Relaxed structures: P6/mmm ZrB2(0001) on Pnma BaCl2(001)

9 cells of ZrB2(0001) on 2 of BaCl2(001), with [2-1-10] along [1-10]; the film is strained by −0.8% and −4.9% in the plane and +2.1% along its normal. The learned potential PET-MAD placed the film on the substrate, for up to three pairs of terminations. DFT then relaxed up to 6 Å on each side of the interface, with the rest of the substrate held and the rest of the film rigid, and the same atoms of each slab alone.

The interface (72 B, 16 Ba, 32 Cl and 36 Zr atoms), relaxed in r2SCAN+rVV10:
156
Lattice="4.7076 7.8231 0 -4.7076 7.8231 0 0 0 46.08" pbc="T T F"
Cl -1.181 7.705 6.722
Cl 3.527 7.705 6.722
Ba -3.536 5.918 7.401
Ba 1.172 5.918 7.401
Cl 1.17 2.825 7.463
Cl 1.17 10.649 7.463
Cl -1.18 4.966 9.03
Cl -1.18 12.789 9.03
Ba -1.19 9.741 9.314
Ba 3.517 9.741 9.314
Cl -3.536 7.586 9.977
Cl 1.172 7.586 9.977
Cl 1.179 3.673 11.412
Cl 1.179 11.496 11.412
Ba -1.177 5.859 11.924
Ba -1.177 13.682 11.924
Cl -1.177 8.948 12.392
Cl 3.531 8.948 12.392
Cl -3.531 6.699 13.695
Cl 1.177 6.699 13.695
Ba 1.177 1.964 14.163
Ba 1.177 9.787 14.163
Cl -1.177 4.143 14.658
Cl -1.177 11.966 14.658
Cl -1.177 8.054 16.14
Cl 3.531 8.054 16.14
Ba -3.531 5.876 16.635
Ba 1.177 5.876 16.635
Cl 1.177 2.787 17.103
Cl 1.177 10.61 17.103
Cl -1.177 5.036 18.406
Cl -1.177 12.859 18.406
Ba -1.177 9.77 18.874
Ba 3.531 9.771 18.874
Cl -3.532 7.535 19.36
Cl 1.176 7.637 19.417
Cl 1.175 3.751 20.584
Cl 1.171 11.545 20.952
Ba -1.252 5.931 21.32
Ba -1.115 13.755 21.321
Cl -1.447 8.935 21.88
Cl 3.791 8.937 21.88
Cl 1.169 6.245 22.973
Ba 1.171 9.398 23.484
Ba 1.172 2.905 23.64
Cl -1.812 4.743 24.521
Cl -0.573 12.564 24.52
Cl -3.546 7.635 24.686
Zr -0.383 5.708 26.701
Zr 2.705 5.708 26.701
Zr -1.97 8.356 26.733
Zr 4.292 8.357 26.733
Zr -0.43 10.921 26.742
Zr 2.751 10.922 26.743
Zr 1.161 13.538 26.657
Zr 1.161 8.344 26.845
Zr 1.16 3.113 26.904
B -0.419 2.241 28.521
B -0.42 3.993 28.513
B -1.984 4.858 28.477
B 1.161 4.865 28.514
B -1.981 6.586 28.471
B 1.161 6.587 28.496
B -3.547 7.446 28.472
B -0.415 7.451 28.493
B 2.736 7.452 28.493
B -3.547 9.178 28.512
B -0.409 9.198 28.508
B 2.73 9.198 28.507
B -1.968 10.064 28.521
B 1.161 10.079 28.505
B -1.966 11.816 28.513
B 1.161 11.813 28.476
B -0.403 12.681 28.477
B -0.406 14.409 28.471
Zr 1.161 3.113 30.308
Zr -0.413 5.723 30.307
Zr 2.734 5.723 30.307
Zr -1.979 8.322 30.303
Zr 1.161 8.328 30.302
Zr 4.3 8.322 30.303
Zr -0.406 10.941 30.306
Zr 2.727 10.941 30.306
Zr 1.161 13.546 30.294
B -0.409 2.244 32.099
B -0.409 3.983 32.099
B -1.978 4.852 32.099
B 1.161 4.852 32.099
B -1.978 6.59 32.099
B 1.161 6.59 32.099
B -3.547 7.459 32.099
B -0.409 7.459 32.099
B 2.73 7.46 32.099
B -3.547 9.198 32.099
B -0.409 9.198 32.099
B 2.73 9.198 32.099
B -1.978 10.067 32.099
B 1.161 10.067 32.099
B -1.978 11.806 32.099
B 1.161 11.806 32.099
B -0.409 12.675 32.099
B -0.409 14.413 32.099
Zr 1.161 3.113 33.911
Zr -0.409 5.721 33.911
Zr 2.73 5.721 33.911
Zr -1.978 8.329 33.911
Zr 1.161 8.329 33.911
Zr 4.299 8.329 33.911
Zr -0.409 10.936 33.911
Zr 2.73 10.936 33.911
Zr 1.161 13.544 33.911
B -0.409 2.243 35.711
B -0.408 3.98 35.712
B -1.978 4.851 35.711
B 1.161 4.851 35.711
B -1.977 6.588 35.712
B 1.161 6.588 35.712
B -3.547 7.458 35.711
B -0.409 7.458 35.711
B 2.73 7.458 35.711
B -3.546 9.196 35.712
B -0.408 9.196 35.712
B 2.731 9.196 35.712
B -1.978 10.066 35.711
B 1.161 10.066 35.711
B -1.977 11.803 35.712
B 1.161 11.803 35.712
B -0.409 12.674 35.711
B -0.408 14.411 35.712
Zr 1.16 3.113 37.526
Zr -0.409 5.72 37.526
Zr 2.73 5.72 37.526
Zr -1.978 8.328 37.526
Zr 1.16 8.328 37.526
Zr 4.299 8.328 37.526
Zr -0.409 10.936 37.526
Zr 2.73 10.936 37.526
Zr 1.16 13.543 37.526
B -0.409 2.243 39.227
B -0.411 3.975 39.226
B -1.978 4.851 39.227
B 1.16 4.851 39.227
B -1.981 6.583 39.226
B 1.158 6.583 39.226
B -3.547 7.458 39.227
B -0.409 7.458 39.227
B 2.73 7.458 39.227
B -3.55 9.191 39.226
B -0.411 9.191 39.226
B 2.727 9.191 39.226
B -1.978 10.066 39.227
B 1.16 10.066 39.227
B -1.981 11.798 39.226
B 1.158 11.798 39.226
B -0.409 12.674 39.227
B -0.411 14.406 39.226

The strained slab of P6/mmm ZrB2(0001) alone (72 B and 36 Zr atoms), relaxed in r2SCAN+rVV10:
108
Lattice="4.7076 7.8231 0 -4.7076 7.8231 0 0 0 25.6" pbc="T T F"
Zr 1.16 3.153 6.577
Zr -0.409 5.761 6.577
Zr 2.729 5.761 6.577
Zr -1.978 8.369 6.577
Zr 1.16 8.369 6.577
Zr 4.298 8.369 6.577
Zr -0.409 10.976 6.577
Zr 2.729 10.976 6.577
Zr 1.16 13.584 6.577
B -0.409 2.286 8.305
B -0.409 4.021 8.306
B -1.978 4.893 8.306
B 1.16 4.893 8.305
B -1.978 6.629 8.306
B 1.16 6.629 8.305
B -3.547 7.501 8.305
B -0.409 7.501 8.306
B 2.729 7.501 8.306
B -3.548 9.237 8.305
B -0.409 9.237 8.306
B 2.729 9.236 8.306
B -1.978 10.108 8.305
B 1.16 10.108 8.305
B -1.978 11.844 8.306
B 1.16 11.844 8.305
B -0.409 12.716 8.306
B -0.409 14.452 8.306
Zr 1.16 3.154 10.11
Zr -0.409 5.761 10.11
Zr 2.73 5.761 10.11
Zr -1.978 8.369 10.11
Zr 1.16 8.369 10.11
Zr 4.299 8.369 10.11
Zr -0.409 10.977 10.11
Zr 2.73 10.977 10.11
Zr 1.16 13.584 10.11
B -0.409 2.284 11.91
B -0.409 4.023 11.91
B -1.978 4.892 11.91
B 1.161 4.892 11.91
B -1.978 6.631 11.91
B 1.16 6.631 11.91
B -3.547 7.5 11.91
B -0.409 7.5 11.91
B 2.73 7.5 11.91
B -3.547 9.238 11.91
B -0.409 9.238 11.91
B 2.73 9.238 11.91
B -1.978 10.107 11.91
B 1.16 10.107 11.91
B -1.978 11.846 11.91
B 1.16 11.846 11.91
B -0.409 12.715 11.91
B -0.409 14.454 11.91
Zr 1.161 3.154 13.721
Zr -0.409 5.761 13.721
Zr 2.73 5.761 13.721
Zr -1.978 8.369 13.721
Zr 1.16 8.369 13.721
Zr 4.299 8.369 13.721
Zr -0.409 10.977 13.721
Zr 2.73 10.977 13.721
Zr 1.16 13.584 13.721
B -0.409 2.283 15.522
B -0.408 4.021 15.523
B -1.978 4.891 15.522
B 1.16 4.891 15.522
B -1.977 6.628 15.523
B 1.161 6.628 15.523
B -3.547 7.499 15.522
B -0.409 7.499 15.522
B 2.73 7.499 15.522
B -3.546 9.236 15.523
B -0.408 9.236 15.523
B 2.731 9.236 15.523
B -1.978 10.106 15.522
B 1.16 10.106 15.522
B -1.977 11.844 15.523
B 1.161 11.844 15.523
B -0.409 12.714 15.522
B -0.408 14.451 15.523
Zr 1.16 3.153 17.336
Zr -0.409 5.76 17.336
Zr 2.729 5.761 17.336
Zr -1.978 8.368 17.336
Zr 1.16 8.368 17.336
Zr 4.299 8.368 17.336
Zr -0.409 10.976 17.336
Zr 2.729 10.976 17.336
Zr 1.16 13.584 17.336
B -0.409 2.283 19.038
B -0.412 4.015 19.036
B -1.978 4.891 19.038
B 1.16 4.891 19.038
B -1.981 6.623 19.036
B 1.158 6.623 19.036
B -3.547 7.499 19.038
B -0.409 7.499 19.038
B 2.729 7.499 19.038
B -3.55 9.231 19.036
B -0.412 9.231 19.036
B 2.727 9.231 19.036
B -1.978 10.106 19.038
B 1.16 10.106 19.038
B -1.981 11.838 19.036
B 1.158 11.838 19.036
B -0.409 12.714 19.038
B -0.412 14.446 19.036

The interface (72 B, 16 Ba, 32 Cl and 36 Zr atoms), relaxed in r2SCAN+rVV10:
156
Lattice="4.7076 7.8231 0 -4.7076 7.8231 0 0 0 46.08" pbc="T T F"
Cl -1.181 7.705 6.926
Cl 3.527 7.705 6.926
Ba -3.536 5.918 7.605
Ba 1.172 5.918 7.605
Cl 1.17 2.825 7.667
Cl 1.17 10.649 7.667
Cl -1.18 4.966 9.234
Cl -1.18 12.789 9.234
Ba -1.19 9.741 9.518
Ba 3.517 9.741 9.518
Cl -3.536 7.586 10.18
Cl 1.172 7.586 10.18
Cl 1.179 3.673 11.615
Cl 1.179 11.496 11.615
Ba -1.177 5.859 12.127
Ba -1.177 13.682 12.127
Cl -1.177 8.948 12.595
Cl 3.531 8.948 12.595
Cl -3.531 6.699 13.898
Cl 1.177 6.699 13.898
Ba 1.177 1.964 14.366
Ba 1.177 9.787 14.366
Cl -1.177 4.143 14.861
Cl -1.177 11.966 14.861
Cl -1.177 8.054 16.343
Cl 3.531 8.054 16.343
Ba -3.531 5.876 16.838
Ba 1.177 5.876 16.838
Cl 1.177 2.787 17.306
Cl 1.177 10.61 17.306
Cl -1.177 5.036 18.61
Cl -1.177 12.859 18.61
Ba -1.177 9.77 19.078
Ba 3.531 9.771 19.078
Cl -3.509 7.583 19.586
Cl 1.151 7.58 19.583
Cl 1.21 3.619 21.029
Cl 1.125 11.446 21.031
Ba -1.188 5.884 21.589
Ba -1.194 13.627 21.573
Cl 3.515 8.797 21.944
Cl -1.183 8.94 22.091
Cl -3.586 6.55 23.468
Cl 1.206 6.566 23.473
Ba 1.068 1.832 23.735
Ba 1.265 9.677 23.748
Cl -1.177 3.873 23.896
Cl -1.205 11.688 24.515
B -1.211 11.779 26.457
B -1.215 3.036 26.628
B -1.212 6.569 26.65
B -4.35 8.286 26.646
B -1.212 8.271 26.604
B 1.927 8.287 26.648
B 3.494 9.155 26.622
B 0.38 3.938 26.663
B -2.79 5.664 26.66
B 0.366 5.664 26.662
B 1.943 6.576 26.669
B -2.795 9.154 26.656
B 0.372 9.154 26.657
B -2.832 10.856 26.678
B 0.409 10.856 26.679
B 1.905 11.76 26.662
B -1.211 13.549 26.724
B 0.341 14.399 26.668
Zr -1.212 4.799 28.307
Zr 1.942 4.805 28.324
Zr -2.786 7.411 28.349
Zr 0.363 7.411 28.349
Zr -1.212 10.031 28.311
Zr 0.342 12.627 28.324
Zr 0.352 2.196 28.374
Zr 3.496 7.441 28.372
Zr 1.931 10.019 28.378
B -1.212 3.073 30.175
B 0.358 3.942 30.169
B -2.781 5.674 30.162
B 0.357 5.674 30.163
B -1.212 6.543 30.167
B 1.925 6.543 30.167
B -4.347 8.282 30.177
B -1.212 8.283 30.163
B 1.923 8.282 30.177
B -2.778 9.155 30.169
B 0.354 9.155 30.17
B 3.496 9.158 30.189
B -2.779 10.892 30.169
B 0.355 10.892 30.17
B -1.212 11.762 30.16
B 1.926 11.765 30.17
B -1.212 13.498 30.172
B 0.359 14.366 30.167
Zr 0.357 2.2 31.969
Zr -1.212 4.807 31.969
Zr 1.927 4.808 31.969
Zr -2.781 7.415 31.969
Zr 0.357 7.415 31.969
Zr 3.496 7.415 31.969
Zr -1.212 10.023 31.969
Zr 1.927 10.023 31.969
Zr 0.357 12.631 31.969
B -1.212 3.069 33.781
B 0.357 3.938 33.781
B -2.781 5.677 33.781
B 0.357 5.677 33.781
B -1.212 6.546 33.781
B 1.927 6.546 33.781
B -4.35 8.284 33.781
B -1.212 8.284 33.781
B 1.927 8.284 33.781
B -2.781 9.154 33.781
B 0.357 9.154 33.781
B 3.496 9.154 33.781
B -2.781 10.892 33.781
B 0.357 10.892 33.781
B -1.212 11.761 33.781
B 1.927 11.761 33.781
B -1.212 13.5 33.781
B 0.357 14.369 33.781
Zr 0.356 2.199 35.575
Zr -1.213 4.807 35.575
Zr 1.925 4.807 35.575
Zr -2.782 7.415 35.575
Zr 0.356 7.415 35.575
Zr 3.495 7.415 35.575
Zr -1.213 10.022 35.575
Zr 1.925 10.022 35.575
Zr 0.356 12.63 35.575
B -1.213 3.068 37.394
B 0.355 3.934 37.395
B -2.783 5.676 37.394
B 0.356 5.676 37.394
B -1.214 6.542 37.395
B 1.925 6.542 37.395
B -4.352 8.283 37.394
B -1.213 8.283 37.394
B 1.925 8.284 37.394
B -2.783 9.15 37.395
B 0.355 9.15 37.395
B 3.494 9.15 37.395
B -2.783 10.891 37.394
B 0.356 10.891 37.394
B -1.214 11.758 37.395
B 1.925 11.758 37.395
B -1.213 13.499 37.394
B 0.355 14.365 37.395
Zr 0.355 2.2 39.129
Zr -1.214 4.808 39.129
Zr 1.924 4.808 39.129
Zr -2.783 7.416 39.129
Zr 0.355 7.416 39.129
Zr 3.493 7.416 39.129
Zr -1.214 10.023 39.129
Zr 1.924 10.023 39.129
Zr 0.355 12.631 39.129

The strained slab of P6/mmm ZrB2(0001) alone (72 B and 36 Zr atoms), relaxed in r2SCAN+rVV10:
108
Lattice="4.7076 7.8231 0 -4.7076 7.8231 0 0 0 25.6" pbc="T T F"
B -1.212 3.05 6.566
B 0.358 3.963 6.566
B -2.781 5.658 6.566
B 0.358 5.657 6.566
B -1.211 6.571 6.566
B 1.927 6.571 6.566
B -4.349 8.265 6.566
B -1.212 8.265 6.566
B 1.927 8.266 6.566
B -2.781 9.179 6.566
B 0.358 9.178 6.566
B 3.496 9.179 6.566
B -2.781 10.874 6.566
B 0.358 10.873 6.566
B -1.211 11.786 6.566
B 1.927 11.787 6.566
B -1.212 13.48 6.566
B 0.358 14.394 6.566
Zr -1.211 4.811 8.25
Zr 3.496 7.418 8.249
Zr -1.211 10.026 8.25
Zr 0.358 2.203 8.25
Zr 1.927 4.811 8.251
Zr -2.781 7.418 8.251
Zr 0.358 7.418 8.25
Zr 1.927 10.026 8.25
Zr 0.358 12.634 8.25
B -1.211 3.07 10.081
B 0.358 3.943 10.081
B -2.78 5.678 10.081
B 0.358 5.678 10.081
B -1.211 6.551 10.081
B 1.927 6.551 10.081
B -4.35 8.286 10.081
B -1.211 8.286 10.081
B 1.927 8.286 10.081
B -2.781 9.159 10.081
B 0.358 9.159 10.081
B 3.496 9.159 10.081
B -2.78 10.894 10.081
B 0.358 10.893 10.081
B -1.211 11.766 10.081
B 1.927 11.766 10.081
B -1.211 13.501 10.081
B 0.358 14.374 10.081
Zr 0.358 2.203 11.882
Zr -1.211 4.811 11.882
Zr 1.927 4.811 11.882
Zr -2.781 7.418 11.882
Zr 0.358 7.418 11.882
Zr 3.496 7.418 11.882
Zr -1.211 10.026 11.882
Zr 1.927 10.026 11.882
Zr 0.358 12.634 11.882
B -1.211 3.072 13.693
B 0.358 3.942 13.693
B -2.781 5.68 13.693
B 0.358 5.68 13.693
B -1.211 6.549 13.693
B 1.927 6.549 13.693
B -4.35 8.288 13.693
B -1.211 8.288 13.693
B 1.927 8.288 13.693
B -2.781 9.157 13.693
B 0.358 9.157 13.693
B 3.496 9.157 13.693
B -2.781 10.895 13.693
B 0.358 10.895 13.693
B -1.211 11.765 13.693
B 1.927 11.765 13.693
B -1.211 13.503 13.693
B 0.358 14.372 13.693
Zr 0.357 2.203 15.487
Zr -1.213 4.81 15.487
Zr 1.926 4.81 15.487
Zr -2.782 7.418 15.487
Zr 0.357 7.418 15.487
Zr 3.495 7.418 15.487
Zr -1.213 10.026 15.487
Zr 1.926 10.026 15.487
Zr 0.357 12.633 15.487
B -1.213 3.071 17.306
B 0.356 3.938 17.307
B -2.782 5.679 17.306
B 0.356 5.679 17.306
B -1.213 6.545 17.307
B 1.925 6.545 17.307
B -4.351 8.287 17.306
B -1.213 8.287 17.306
B 1.926 8.287 17.306
B -2.782 9.153 17.307
B 0.356 9.153 17.307
B 3.494 9.153 17.307
B -2.782 10.894 17.306
B 0.356 10.894 17.306
B -1.213 11.761 17.307
B 1.925 11.761 17.307
B -1.213 13.502 17.306
B 0.356 14.369 17.307
Zr 0.355 2.204 19.041
Zr -1.214 4.811 19.041
Zr 1.925 4.811 19.041
Zr -2.783 7.419 19.041
Zr 0.355 7.419 19.041
Zr 3.494 7.419 19.041
Zr -1.214 10.027 19.041
Zr 1.925 10.027 19.041
Zr 0.355 12.634 19.041
